Relaxed structures from a DFT study of Rh on Ru's site at the basal ⟨a⟩ edge dislocation in Ru (P63/mmc)

They can include metastable forms and reference structures, such as a clean host or a free molecule. Learned potentials proposed many of the starting structures, and made any amorphous part.

The defect in the dipole's cell (RhRu743), relaxed in PBEsol with the first 500 atoms held:
744
Lattice="41.8698 0 0 0.0729 25.5336 2.3305 0 0 9.3219" pbc="T T T"
Ru 9.901 5.577 0.554
Ru 4.471 1.298 0.74
Ru 15.733 1.311 0.733
Ru 7.262 1.406 0.698
Ru 10.095 1.443 0.69
Ru 12.938 1.419 0.696
Ru 4.173 5.471 0.749
Ru 16.022 5.474 0.738
Ru 7.103 5.578 0.681
Ru 13.245 5.621 0.669
Ru 26.88 0.746 0.822
Ru 29.653 0.678 0.839
Ru 32.44 0.684 0.839
Ru 35.215 0.752 0.82
Ru 24.102 0.865 0.804
Ru 37.989 0.869 0.803
Ru 21.319 1.009 0.784
Ru 40.768 1.008 0.784
Ru 1.676 1.15 0.764
Ru 18.534 1.159 0.763
Ru 29.698 4.915 0.788
Ru 32.416 4.92 0.789
Ru 26.981 4.971 0.786
Ru 35.134 4.976 0.785
Ru 24.264 5.072 0.781
Ru 37.849 5.077 0.781
Ru 21.541 5.201 0.775
Ru 40.57 5.202 0.775
Ru 1.43 5.335 0.768
Ru 18.815 5.339 0.767
Ru 8.628 3.496 1.405
Ru 11.547 3.532 1.365
Ru 0.19 3.17 1.537
Ru 20.036 3.173 1.536
Ru 2.963 3.311 1.514
Ru 17.249 3.324 1.504
Ru 5.788 3.47 1.456
Ru 14.428 3.473 1.461
Ru 36.436 7.144 1.549
Ru 38.963 11.541 1.546
Ru 28.304 2.821 1.577
Ru 31.051 2.791 1.58
Ru 33.801 2.825 1.576
Ru 25.554 2.906 1.566
Ru 36.548 2.911 1.566
Ru 22.799 3.031 1.552
Ru 39.3 3.033 1.553
Ru 39.115 7.257 1.551
Ru 20.35 7.39 1.56
Ru 41.782 7.389 1.557
Ru 2.553 7.53 1.575
Ru 17.712 7.539 1.58
Ru 5.15 7.698 1.622
Ru 15.136 7.723 1.636
Ru 41.578 11.687 1.561
Ru 2.316 11.837 1.58
Ru 17.971 11.848 1.583
Ru 4.92 11.984 1.602
Ru 15.368 11.998 1.605
Ru 7.533 12.089 1.621
Ru 10.146 12.115 1.636
Ru 12.755 12.094 1.623
Ru 41.43 16 1.55
Ru 2.19 16.139 1.56
Ru 4.835 16.262 1.568
Ru 7.493 16.35 1.574
Ru 15.468 16.273 1.569
Ru 10.153 16.38 1.577
Ru 12.812 16.356 1.575
Ru 7.663 7.888 1.708
Ru 12.62 7.874 1.74
Ru 10.159 7.818 1.769
Ru 11.422 5.6 2.842
Ru 8.68 5.588 2.918
Ru 8.665 1.425 3.028
Ru 11.523 1.447 3.008
Ru 14.332 1.374 3.049
Ru 5.598 5.536 3.048
Ru 25.491 0.802 3.143
Ru 36.601 0.806 3.144
Ru 22.711 0.936 3.125
Ru 39.378 0.937 3.123
Ru 0.287 1.079 3.105
Ru 19.927 1.083 3.104
Ru 3.072 1.224 3.084
Ru 17.135 1.235 3.081
Ru 5.876 1.366 3.051
Ru 31.057 4.91 3.119
Ru 33.775 4.941 3.117
Ru 25.622 5.018 3.114
Ru 36.492 5.023 3.114
Ru 22.904 5.135 3.109
Ru 39.209 5.138 3.109
Ru 0.062 5.268 3.103
Ru 20.179 5.269 3.102
Ru 2.804 5.402 3.094
Ru 17.424 5.408 3.087
Ru 14.637 5.551 3.055
Ru 39.031 9.393 3.096
Ru 41.662 9.532 3.106
Ru 2.405 9.682 3.123
Ru 17.877 9.694 3.126
Ru 41.514 13.845 3.095
Ru 2.259 13.991 3.11
Ru 4.883 14.128 3.126
Ru 15.413 14.139 3.127
Ru 7.516 14.218 3.138
Ru 12.781 14.225 3.141
Ru 10.149 14.255 3.145
Ru 41.309 18.143 3.099
Ru 2.106 18.274 3.105
Ru 18.208 18.285 3.106
Ru 4.784 18.389 3.108
Ru 15.529 18.399 3.109
Ru 7.47 18.469 3.11
Ru 10.157 18.503 3.111
Ru 12.845 18.476 3.11
Ru 38.25 22.219 3.148
Ru 41.029 22.362 3.119
Ru 1.918 22.499 3.104
Ru 18.419 22.509 3.104
Ru 4.67 22.621 3.091
Ru 15.664 22.633 3.09
Ru 7.418 22.709 3.08
Ru 10.166 22.745 3.076
Ru 12.916 22.717 3.08
Ru 28.269 0.706 3.165
Ru 31.045 0.668 3.172
Ru 33.83 0.711 3.159
Ru 4.992 9.849 3.151
Ru 15.295 9.866 3.158
Ru 7.577 9.971 3.202
Ru 10.145 9.992 3.228
Ru 12.716 9.982 3.209
Ru 10.095 3.496 3.707
Ru 12.965 3.523 3.729
Ru 4.374 3.387 3.818
Ru 15.847 3.402 3.819
Ru 7.219 3.535 3.766
Ru 6.004 24.78 3.836
Ru 14.339 24.794 3.835
Ru 8.776 24.852 3.818
Ru 11.563 24.857 3.816
Ru 29.679 2.797 3.911
Ru 32.426 2.8 3.909
Ru 26.929 2.857 3.902
Ru 35.174 2.863 3.902
Ru 24.178 2.965 3.89
Ru 37.924 2.969 3.89
Ru 21.42 3.101 3.875
Ru 40.679 3.101 3.876
Ru 1.574 3.241 3.858
Ru 18.645 3.248 3.851
Ru 35.094 7.098 3.878
Ru 37.776 7.198 3.88
Ru 21.679 7.32 3.885
Ru 40.451 7.322 3.884
Ru 1.236 7.458 3.894
Ru 19.028 7.463 3.896
Ru 3.858 7.61 3.922
Ru 16.419 7.627 3.931
Ru 40.271 11.614 3.884
Ru 1.012 11.762 3.901
Ru 3.618 11.914 3.922
Ru 16.671 11.926 3.925
Ru 6.225 12.043 3.942
Ru 14.065 12.057 3.946
Ru 40.121 15.926 3.873
Ru 0.873 16.07 3.886
Ru 3.511 16.205 3.895
Ru 16.792 16.215 3.895
Ru 6.163 16.311 3.901
Ru 14.141 16.321 3.902
Ru 8.823 16.374 3.906
Ru 11.482 16.376 3.906
Ru 39.795 20.197 3.889
Ru 0.649 20.329 3.881
Ru 3.369 20.455 3.876
Ru 16.955 20.466 3.876
Ru 6.086 20.557 3.871
Ru 8.803 20.618 3.868
Ru 11.521 20.618 3.868
Ru 14.239 20.567 3.871
Ru 36.747 24.236 3.919
Ru 39.541 24.381 3.892
Ru 0.451 24.524 3.873
Ru 19.899 24.53 3.872
Ru 3.228 24.663 3.855
Ru 17.116 24.674 3.852
Ru 6.408 7.809 3.983
Ru 13.884 7.835 4.021
Ru 8.841 12.116 3.961
Ru 11.449 12.112 3.962
Ru 8.9 7.882 4.086
Ru 11.399 7.853 4.086
Ru 10.269 5.571 5.209
Ru 13.051 5.58 5.301
Ru 21.319 1.009 5.445
Ru 40.768 1.008 5.445
Ru 1.677 1.151 5.426
Ru 18.533 1.158 5.423
Ru 4.471 1.296 5.399
Ru 15.732 1.314 5.398
Ru 7.263 1.408 5.362
Ru 10.099 1.441 5.35
Ru 12.938 1.415 5.354
Ru 29.699 4.918 5.45
Ru 32.417 4.917 5.449
Ru 26.981 4.971 5.446
Ru 35.133 4.976 5.447
Ru 24.264 5.072 5.442
Ru 37.85 5.078 5.442
Ru 21.542 5.2 5.436
Ru 40.57 5.203 5.437
Ru 1.424 5.335 5.429
Ru 18.805 5.34 5.428
Ru 4.2 5.466 5.408
Ru 16.055 5.485 5.403
Ru 6.974 5.611 5.356
Ru 37.711 9.328 5.423
Ru 40.349 9.462 5.431
Ru 1.101 9.605 5.444
Ru 19.177 9.613 5.447
Ru 40.21 13.77 5.416
Ru 0.951 13.918 5.433
Ru 3.57 14.062 5.449
Ru 39.986 18.074 5.423
Ru 0.77 18.21 5.434
Ru 3.444 18.335 5.437
Ru 16.87 18.346 5.438
Ru 6.126 18.435 5.439
Ru 14.188 18.442 5.44
Ru 8.813 18.493 5.441
Ru 11.502 18.498 5.441
Ru 0.54 22.431 5.442
Ru 19.799 22.439 5.442
Ru 3.295 22.563 5.428
Ru 17.041 22.574 5.428
Ru 6.044 22.671 5.416
Ru 8.793 22.734 5.408
Ru 11.54 22.739 5.406
Ru 14.29 22.681 5.415
Ru 26.879 0.745 5.482
Ru 29.655 0.68 5.501
Ru 32.442 0.682 5.499
Ru 35.215 0.753 5.481
Ru 24.102 0.865 5.465
Ru 37.99 0.869 5.463
Ru 3.703 9.761 5.466
Ru 16.585 9.782 5.469
Ru 6.28 9.925 5.505
Ru 14.003 9.938 5.516
Ru 16.725 14.076 5.45
Ru 6.198 14.183 5.463
Ru 8.833 14.246 5.474
Ru 14.098 14.19 5.466
Ru 11.465 14.251 5.474
Ru 39.644 22.291 5.46
Ru 8.864 9.995 5.552
Ru 11.425 9.997 5.553
Ru 8.654 3.524 6.037
Ru 5.778 3.46 6.131
Ru 11.563 3.492 6.06
Ru 14.411 3.491 6.104
Ru 10.173 24.868 6.145
Ru 28.303 2.821 6.237
Ru 31.052 2.791 6.241
Ru 33.8 2.825 6.238
Ru 25.555 2.905 6.227
Ru 36.549 2.911 6.227
Ru 22.8 3.03 6.213
Ru 39.301 3.033 6.214
Ru 0.189 3.17 6.199
Ru 20.034 3.174 6.195
Ru 2.968 3.313 6.171
Ru 17.253 3.323 6.17
Ru 36.436 7.144 6.209
Ru 39.115 7.258 6.212
Ru 20.35 7.39 6.219
Ru 41.782 7.389 6.219
Ru 2.556 7.528 6.234
Ru 17.717 7.541 6.242
Ru 38.963 11.541 6.207
Ru 41.578 11.687 6.222
Ru 2.316 11.837 6.241
Ru 17.971 11.849 6.244
Ru 41.43 15.999 6.211
Ru 2.19 16.139 6.221
Ru 4.835 16.262 6.229
Ru 7.493 16.349 6.235
Ru 15.468 16.273 6.23
Ru 10.152 16.38 6.238
Ru 12.812 16.356 6.235
Ru 38.414 20.13 6.224
Ru 41.158 20.264 6.215
Ru 2.01 20.394 6.209
Ru 18.316 20.404 6.209
Ru 4.727 20.509 6.204
Ru 15.597 20.52 6.204
Ru 7.445 20.594 6.2
Ru 10.162 20.626 6.198
Ru 12.879 20.6 6.2
Ru 38.146 24.308 6.234
Ru 21.291 24.456 6.213
Ru 40.931 24.453 6.213
Ru 1.84 24.595 6.194
Ru 18.507 24.604 6.193
Ru 4.617 24.726 6.174
Ru 15.727 24.736 6.174
Ru 7.388 24.823 6.159
Ru 12.949 24.831 6.153
Ru 5.148 7.696 6.282
Ru 15.139 7.734 6.302
Ru 4.92 11.984 6.263
Ru 15.369 11.998 6.266
Ru 7.533 12.088 6.28
Ru 10.145 12.115 6.297
Ru 12.755 12.094 6.286
Ru 35.341 24.166 6.268
Ru 10.139 7.82 6.431
Ru 7.669 7.877 6.381
Ru 12.633 7.89 6.387
Ru 8.727 5.606 7.514
Ru 11.46 5.591 7.553
Ru 3.073 1.223 7.745
Ru 17.135 1.237 7.741
Ru 5.872 1.363 7.715
Ru 8.673 1.441 7.674
Ru 11.529 1.432 7.689
Ru 14.325 1.382 7.705
Ru 5.578 5.539 7.727
Ru 14.614 5.551 7.693
Ru 7.418 22.709 7.742
Ru 10.167 22.744 7.737
Ru 12.915 22.716 7.74
Ru 28.265 0.705 7.822
Ru 31.051 0.667 7.833
Ru 33.826 0.711 7.824
Ru 25.493 0.8 7.807
Ru 36.601 0.808 7.803
Ru 22.712 0.935 7.785
Ru 39.378 0.937 7.785
Ru 0.286 1.079 7.766
Ru 19.926 1.083 7.765
Ru 31.057 4.91 7.78
Ru 33.775 4.941 7.779
Ru 25.622 5.018 7.775
Ru 36.492 5.023 7.775
Ru 22.904 5.135 7.77
Ru 39.209 5.138 7.77
Ru 0.06 5.268 7.764
Ru 20.178 5.269 7.763
Ru 2.807 5.401 7.752
Ru 17.427 5.41 7.752
Ru 39.031 9.393 7.757
Ru 41.662 9.532 7.768
Ru 2.405 9.682 7.783
Ru 17.878 9.694 7.788
Ru 4.992 9.846 7.812
Ru 15.296 9.871 7.82
Ru 41.515 13.844 7.756
Ru 2.259 13.991 7.771
Ru 4.883 14.127 7.786
Ru 15.413 14.14 7.789
Ru 7.516 14.219 7.8
Ru 12.781 14.225 7.801
Ru 10.149 14.255 7.806
Ru 41.309 18.143 7.761
Ru 2.105 18.275 7.767
Ru 18.207 18.285 7.767
Ru 4.785 18.389 7.769
Ru 15.53 18.399 7.77
Ru 7.469 18.47 7.771
Ru 10.158 18.503 7.772
Ru 12.845 18.476 7.771
Ru 38.255 22.221 7.804
Ru 41.028 22.362 7.781
Ru 1.919 22.499 7.765
Ru 18.419 22.508 7.765
Ru 4.671 22.622 7.751
Ru 15.664 22.633 7.752
Ru 7.572 9.978 7.861
Ru 10.147 9.992 7.889
Ru 12.711 9.979 7.872
Ru 7.233 3.523 8.403
Ru 10.09 3.501 8.373
Ru 12.978 3.547 8.415
Ru 21.419 3.101 8.536
Ru 40.678 3.101 8.538
Ru 1.576 3.241 8.517
Ru 18.647 3.249 8.515
Ru 4.365 3.387 8.488
Ru 15.836 3.402 8.469
Ru 35.094 7.1 8.539
Ru 37.776 7.197 8.541
Ru 21.679 7.32 8.545
Ru 40.451 7.322 8.545
Ru 40.271 11.614 8.545
Ru 40.12 15.926 8.534
Ru 0.873 16.071 8.547
Ru 39.789 20.197 8.549
Ru 0.649 20.33 8.542
Ru 3.37 20.455 8.537
Ru 16.956 20.466 8.537
Ru 6.086 20.557 8.532
Ru 8.803 20.615 8.529
Ru 11.521 20.622 8.529
Ru 14.238 20.566 8.532
Ru 0.45 24.524 8.534
Ru 19.899 24.531 8.533
Ru 3.229 24.663 8.515
Ru 17.116 24.675 8.513
Ru 6.003 24.781 8.498
Ru 8.778 24.85 8.479
Ru 14.338 24.793 8.495
Ru 11.565 24.858 8.479
Ru 29.678 2.797 8.571
Ru 32.425 2.8 8.572
Ru 26.929 2.857 8.563
Ru 35.175 2.863 8.563
Ru 24.178 2.964 8.551
Ru 37.923 2.969 8.551
Ru 1.237 7.458 8.554
Ru 19.03 7.463 8.559
Ru 3.858 7.607 8.583
Ru 16.42 7.631 8.595
Ru 1.012 11.762 8.562
Ru 3.618 11.912 8.583
Ru 16.671 11.928 8.587
Ru 6.224 12.047 8.604
Ru 8.841 12.112 8.62
Ru 11.449 12.118 8.625
Ru 14.064 12.053 8.607
Ru 3.511 16.204 8.556
Ru 16.792 16.216 8.557
Ru 6.163 16.312 8.562
Ru 14.141 16.32 8.564
Ru 8.823 16.373 8.567
Ru 11.483 16.377 8.567
Ru 36.747 24.234 8.578
Ru 39.541 24.382 8.554
Ru 6.411 7.811 8.66
Ru 13.888 7.837 8.66
Ru 8.905 7.877 8.739
Ru 11.405 7.865 8.753
Ru 37.71 9.328 10.084
Ru 40.349 9.461 10.092
Ru 1.102 9.605 10.105
Ru 19.177 9.613 10.107
Ru 3.701 9.763 10.126
Ru 16.581 9.779 10.133
Ru 40.21 13.77 10.077
Ru 0.951 13.918 10.094
Ru 3.57 14.063 10.11
Ru 16.725 14.075 10.112
Ru 6.198 14.181 10.124
Ru 8.833 14.248 10.134
Ru 11.465 14.249 10.136
Ru 14.098 14.192 10.126
Ru 39.985 18.074 10.086
Ru 0.77 18.21 10.094
Ru 3.444 18.335 10.098
Ru 16.87 18.346 10.099
Ru 6.126 18.434 10.101
Ru 14.188 18.444 10.101
Ru 8.813 18.495 10.102
Ru 11.502 18.497 10.102
Ru 39.642 22.291 10.123
Ru 0.54 22.431 10.102
Ru 19.8 22.439 10.104
Ru 3.295 22.563 10.089
Ru 17.041 22.575 10.089
Ru 6.044 22.671 10.077
Ru 8.793 22.735 10.068
Ru 11.541 22.739 10.069
Ru 14.289 22.68 10.076
Ru 6.283 9.923 10.167
Ru 14.004 9.938 10.177
Ru 8.863 10.001 10.21
Ru 11.424 9.991 10.218
Ru 4.617 24.724 10.837
Ru 15.725 24.739 10.833
Ru 7.392 24.823 10.816
Ru 12.953 24.833 10.817
Ru 10.167 24.869 10.807
Ru 38.411 20.131 10.888
Ru 41.159 20.264 10.876
Ru 2.01 20.394 10.87
Ru 18.316 20.404 10.87
Ru 4.728 20.509 10.865
Ru 15.597 20.52 10.865
Ru 7.445 20.593 10.861
Ru 10.162 20.626 10.859
Ru 12.88 20.6 10.861
Ru 35.346 24.169 10.926
Ru 38.145 24.309 10.896
Ru 21.292 24.456 10.874
Ru 40.932 24.453 10.874
Ru 1.84 24.595 10.855
Ru 18.506 24.604 10.854
Ru 31.077 15.545 1.423
Rh 28.514 15.556 1.443
Ru 31.062 7.031 1.546
Ru 25.691 7.138 1.548
Ru 28.376 7.061 1.546
Ru 33.751 7.064 1.547
Ru 28.44 11.31 1.516
Ru 31.073 11.281 1.509
Ru 33.705 11.315 1.516
Ru 25.808 11.398 1.527
Ru 36.339 11.405 1.531
Ru 23.187 11.537 1.545
Ru 33.647 15.555 1.454
Ru 25.927 15.667 1.493
Ru 36.232 15.685 1.504
Ru 23.35 15.845 1.529
Ru 38.817 15.849 1.534
Ru 20.738 16.004 1.549
Ru 23.013 7.254 1.551
Ru 20.576 11.691 1.562
Ru 18.113 16.149 1.561
Ru 28.588 17.659 2.936
Ru 31.085 17.712 2.886
Ru 33.555 17.658 2.933
Ru 28.467 13.429 3.035
Ru 31.077 13.42 3.02
Ru 33.689 13.446 3.036
Ru 26.079 17.8 3.016
Ru 36.075 17.833 3.033
Ru 28.34 4.936 3.118
Ru 28.409 9.18 3.082
Ru 31.068 9.157 3.079
Ru 33.728 9.185 3.082
Ru 25.753 9.266 3.088
Ru 36.386 9.271 3.088
Ru 23.11 9.389 3.095
Ru 20.483 9.535 3.107
Ru 25.854 13.54 3.05
Ru 36.302 13.548 3.053
Ru 23.251 13.69 3.073
Ru 38.906 13.694 3.076
Ru 20.646 13.848 3.094
Ru 18.035 14.001 3.112
Ru 23.504 17.998 3.076
Ru 38.666 18.003 3.083
Ru 20.871 18.148 3.098
Ru 23.965 22.216 3.147
Ru 21.184 22.365 3.122
Ru 26.806 22.045 3.212
Ru 35.438 22.072 3.188
Ru 29.655 22.045 3.259
Ru 32.563 22.011 3.283
Ru 29.757 11.286 3.844
Ru 32.388 11.29 3.842
Ru 29.796 15.539 3.767
Ru 32.359 15.541 3.761
Ru 27.218 15.599 3.805
Ru 34.942 15.608 3.81
Ru 24.637 15.757 3.846
Ru 29.718 7.037 3.877
Ru 32.406 7.042 3.877
Ru 27.032 7.094 3.877
Ru 24.351 7.193 3.88
Ru 27.124 11.347 3.853
Ru 35.023 11.35 3.854
Ru 24.496 11.463 3.866
Ru 37.652 11.47 3.868
Ru 21.88 11.614 3.883
Ru 19.273 11.769 3.903
Ru 37.52 15.77 3.851
Ru 22.046 15.926 3.87
Ru 19.427 16.078 3.886
Ru 25.164 20.053 3.913
Ru 37.017 20.066 3.911
Ru 22.414 20.199 3.889
Ru 19.678 20.338 3.882
Ru 25.486 24.224 3.919
Ru 22.685 24.381 3.895
Ru 34.24 19.923 3.966
Ru 28.166 19.955 4.007
Ru 28.279 24.123 3.964
Ru 31.118 24.095 3.969
Ru 33.954 24.125 3.957
Ru 30.954 19.965 4.109
Ru 29.827 17.682 5.23
Ru 32.325 17.656 5.226
Ru 27.341 17.706 5.292
Ru 34.816 17.72 5.331
Ru 27.08 9.217 5.415
Ru 29.739 9.161 5.411
Ru 32.398 9.161 5.411
Ru 35.058 9.222 5.416
Ru 24.429 9.324 5.422
Ru 21.794 9.461 5.431
Ru 29.773 13.423 5.355
Ru 32.38 13.419 5.355
Ru 27.157 13.48 5.371
Ru 34.997 13.49 5.374
Ru 24.552 13.613 5.392
Ru 37.604 13.618 5.395
Ru 21.95 13.77 5.414
Ru 19.341 13.926 5.434
Ru 24.805 17.912 5.387
Ru 37.364 17.921 5.394
Ru 22.194 18.075 5.421
Ru 19.542 18.218 5.433
Ru 25.371 22.136 5.497
Ru 36.843 22.144 5.501
Ru 22.573 22.291 5.465
Ru 28.252 22.014 5.587
Ru 31.12 22.039 5.611
Ru 33.997 21.998 5.554
Ru 31.075 15.545 6.087
Ru 28.506 15.555 6.105
Ru 33.645 15.562 6.113
Ru 31.063 7.033 6.207
Ru 25.691 7.139 6.209
Ru 28.375 7.061 6.208
Ru 33.75 7.065 6.208
Ru 23.013 7.254 6.212
Ru 28.44 11.313 6.177
Ru 31.072 11.281 6.171
Ru 33.706 11.316 6.178
Ru 25.809 11.399 6.189
Ru 36.338 11.404 6.191
Ru 23.187 11.538 6.205
Ru 20.576 11.691 6.223
Ru 25.932 15.673 6.16
Ru 36.231 15.682 6.165
Ru 23.347 15.845 6.191
Ru 38.818 15.849 6.194
Ru 20.739 16.004 6.21
Ru 18.112 16.149 6.222
Ru 23.794 20.13 6.229
Ru 21.04 20.269 6.215
Ru 24.083 24.304 6.236
Ru 26.58 19.987 6.26
Ru 35.617 19.996 6.272
Ru 29.694 24.09 6.31
Ru 32.551 24.109 6.29
Ru 26.886 24.163 6.268
Ru 32.528 19.947 6.406
Ru 29.787 19.935 6.475
Ru 31.067 17.719 7.545
Ru 33.564 17.645 7.606
Ru 28.604 17.662 7.571
Ru 28.409 9.182 7.743
Ru 31.068 9.156 7.74
Ru 33.728 9.184 7.743
Ru 25.753 9.265 7.748
Ru 36.386 9.271 7.749
Ru 28.466 13.444 7.694
Ru 31.075 13.421 7.679
Ru 33.689 13.446 7.695
Ru 25.854 13.54 7.711
Ru 36.302 13.548 7.715
Ru 23.251 13.691 7.734
Ru 38.906 13.694 7.737
Ru 26.087 17.818 7.685
Ru 36.074 17.831 7.693
Ru 23.509 18 7.737
Ru 38.669 18.001 7.742
Ru 28.34 4.937 7.778
Ru 23.109 9.389 7.756
Ru 20.484 9.535 7.768
Ru 20.646 13.848 7.755
Ru 18.035 14.002 7.773
Ru 20.871 18.149 7.758
Ru 23.968 22.215 7.812
Ru 21.182 22.366 7.782
Ru 32.587 22.041 7.914
Ru 26.788 22.065 7.855
Ru 35.428 22.061 7.863
Ru 29.67 22.005 7.952
Ru 29.8 15.547 8.416
Ru 32.359 15.535 8.428
Ru 29.719 7.038 8.538
Ru 32.407 7.04 8.537
Ru 27.032 7.093 8.539
Ru 24.351 7.193 8.541
Ru 27.123 11.347 8.513
Ru 29.758 11.288 8.502
Ru 32.389 11.289 8.504
Ru 35.023 11.352 8.514
Ru 24.495 11.465 8.528
Ru 37.652 11.469 8.529
Ru 21.88 11.614 8.544
Ru 27.216 15.603 8.46
Ru 34.939 15.609 8.47
Ru 24.642 15.761 8.507
Ru 37.522 15.768 8.513
Ru 22.046 15.927 8.532
Ru 19.428 16.078 8.547
Ru 19.678 20.338 8.543
Ru 19.273 11.769 8.563
Ru 27.97 19.916 8.64
Ru 34.109 19.956 8.641
Ru 25.194 20.065 8.576
Ru 37.045 20.061 8.57
Ru 22.405 20.199 8.55
Ru 28.28 24.118 8.622
Ru 31.122 24.093 8.628
Ru 33.956 24.128 8.621
Ru 25.484 24.229 8.584
Ru 22.684 24.38 8.554
Ru 31.312 19.955 8.769
Ru 29.825 17.693 9.873
Ru 32.32 17.662 9.898
Ru 29.774 13.407 10.012
Ru 32.38 13.423 10.018
Ru 27.158 13.472 10.031
Ru 34.997 13.486 10.035
Ru 27.345 17.715 9.983
Ru 34.814 17.719 9.977
Ru 24.807 17.91 10.042
Ru 27.08 9.216 10.075
Ru 29.738 9.159 10.071
Ru 32.398 9.162 10.072
Ru 35.058 9.221 10.077
Ru 24.429 9.323 10.083
Ru 21.794 9.461 10.092
Ru 24.551 13.61 10.052
Ru 37.604 13.619 10.056
Ru 21.95 13.771 10.076
Ru 19.341 13.926 10.094
Ru 37.364 17.924 10.055
Ru 22.193 18.076 10.081
Ru 19.542 18.218 10.094
Ru 22.571 22.29 10.124
Ru 28.237 21.988 10.224
Ru 33.982 22.011 10.238
Ru 25.381 22.138 10.169
Ru 36.852 22.144 10.154
Ru 31.128 22.036 10.267
Ru 26.592 19.985 10.943
Ru 35.637 19.993 10.914
Ru 23.792 20.128 10.886
Ru 21.041 20.269 10.877
Ru 26.893 24.156 10.934
Ru 24.082 24.302 10.898
Ru 29.688 24.104 10.951
Ru 32.544 24.094 10.967
Ru 29.766 19.949 11.088
Ru 32.489 19.93 11.128
